Relaxed structures: P-3m1 Ta2C(0001) on Pm-3m LuMg(111)

3 cells of Ta2C(0001) on 1 of LuMg(111), with [01-10] along [10-1]; the film is strained by −2.4% and −2.4% in the plane and +1.8% along its normal. The learned potential PET-MAD placed the film on the substrate, for up to three pairs of terminations. DFT then relaxed up to 6 Å on each side of the interface, with the rest of the substrate held and the rest of the film rigid, and the same atoms of each slab alone.

The interface (9 C, 6 Lu, 6 Mg and 18 Ta atoms), relaxed in r2SCAN+rVV10:
39
Lattice="5.2462 0 0 -2.6231 4.5434 0 0 0 40.32" pbc="T T F"
Mg 0.003 3.028 7.287
Lu 2.625 1.51 8.406
Mg 2.625 4.538 9.062
Lu 0 3.03 10.287
Mg 2.626 1.513 11.472
Lu 0 0 12.419
Mg 0 3.029 13.49
Lu 2.624 1.514 14.799
Mg 2.622 4.541 15.325
Lu -0.021 3.03 17.056
Mg 2.597 1.515 18.053
Lu 2.6 4.542 18.13
Ta 0.841 1.552 20.517
Ta 3.49 3.02 20.52
Ta 0.812 4.532 20.513
C 1.704 0.013 21.795
C 4.335 1.507 21.793
C 1.725 3.038 21.793
Ta 5.21 0.004 23.056
Ta 2.588 1.519 23.067
Ta -0.036 3.034 23.067
Ta 3.462 0.006 25.521
Ta 0.839 1.521 25.521
Ta 3.462 3.035 25.521
C 1.714 0.007 26.804
C 4.337 1.522 26.804
C 1.714 3.036 26.804
Ta 5.213 0.008 28.086
Ta 2.59 1.522 28.086
Ta -0.034 3.037 28.086
Ta 3.464 0.007 30.523
Ta 0.841 1.522 30.523
Ta 3.464 3.036 30.523
C 1.716 0.008 31.813
C 4.339 1.523 31.813
C 1.716 3.037 31.813
Ta 5.213 0.01 33.11
Ta 2.59 1.524 33.11
Ta -0.033 3.038 33.11

The strained slab of P-3m1 Ta2C(0001) alone (9 C and 18 Ta atoms), relaxed in r2SCAN+rVV10:
27
Lattice="5.2462 0 0 -2.6231 4.5434 0 0 0 25.92" pbc="T T F"
Ta 3.455 0.022 6.696
Ta 0.831 1.536 6.696
Ta 3.455 3.051 6.696
C 1.706 0.022 7.947
C 4.329 1.536 7.947
C 1.706 3.05 7.947
Ta 5.204 0.022 9.208
Ta 2.58 1.536 9.208
Ta -0.043 3.051 9.208
Ta 3.45 0.015 11.677
Ta 0.827 1.529 11.677
Ta 3.45 3.043 11.677
C 1.702 0.016 12.96
C 4.325 1.53 12.96
C 1.702 3.045 12.96
Ta 5.201 0.016 14.242
Ta 2.578 1.53 14.242
Ta -0.045 3.045 14.242
Ta 3.452 0.016 16.679
Ta 0.829 1.53 16.679
Ta 3.452 3.045 16.679
C 1.704 0.017 17.969
C 4.327 1.531 17.969
C 1.704 3.046 17.969
Ta 5.201 0.018 19.266
Ta 2.578 1.532 19.266
Ta -0.045 3.047 19.266

The interface (9 C, 6 Lu, 6 Mg and 18 Ta atoms), relaxed in r2SCAN+rVV10:
39
Lattice="5.2462 0 0 -2.6231 4.5434 0 0 0 40.32" pbc="T T F"
Lu 0.001 0.002 7.243
Mg 0.002 3.03 8.265
Lu 2.627 1.516 9.207
Mg 0.003 0 10.345
Lu -0.002 3.029 11.431
Mg 2.623 1.514 12.454
Lu 0 0 13.525
Mg -0.002 3.04 14.563
Lu 2.633 1.518 15.498
Mg 2.624 4.537 17.243
Lu -0.001 3.023 17.849
Mg 2.616 1.513 18.369
Ta 3.526 0.001 20.595
Ta 0.845 1.502 20.593
Ta -1.763 3.071 20.593
C 1.759 0.013 21.859
C 4.356 1.536 21.861
C 1.739 3.024 21.86
Ta -0.005 0.01 23.135
Ta 2.617 1.524 23.13
Ta -0.005 3.038 23.121
Ta 3.492 0.012 25.587
Ta 0.869 1.527 25.587
Ta -1.754 3.041 25.587
C 1.744 0.014 26.869
C -0.879 1.528 26.869
C 1.744 3.042 26.869
Ta -0.003 0.014 28.151
Ta 2.62 1.528 28.151
Ta -0.003 3.043 28.151
Ta 3.494 0.014 30.588
Ta 0.871 1.528 30.588
Ta -1.752 3.043 30.588
C 1.746 0.015 31.878
C -0.877 1.529 31.878
C 1.746 3.043 31.878
Ta -0.003 0.016 33.175
Ta 2.62 1.53 33.175
Ta -0.003 3.045 33.175
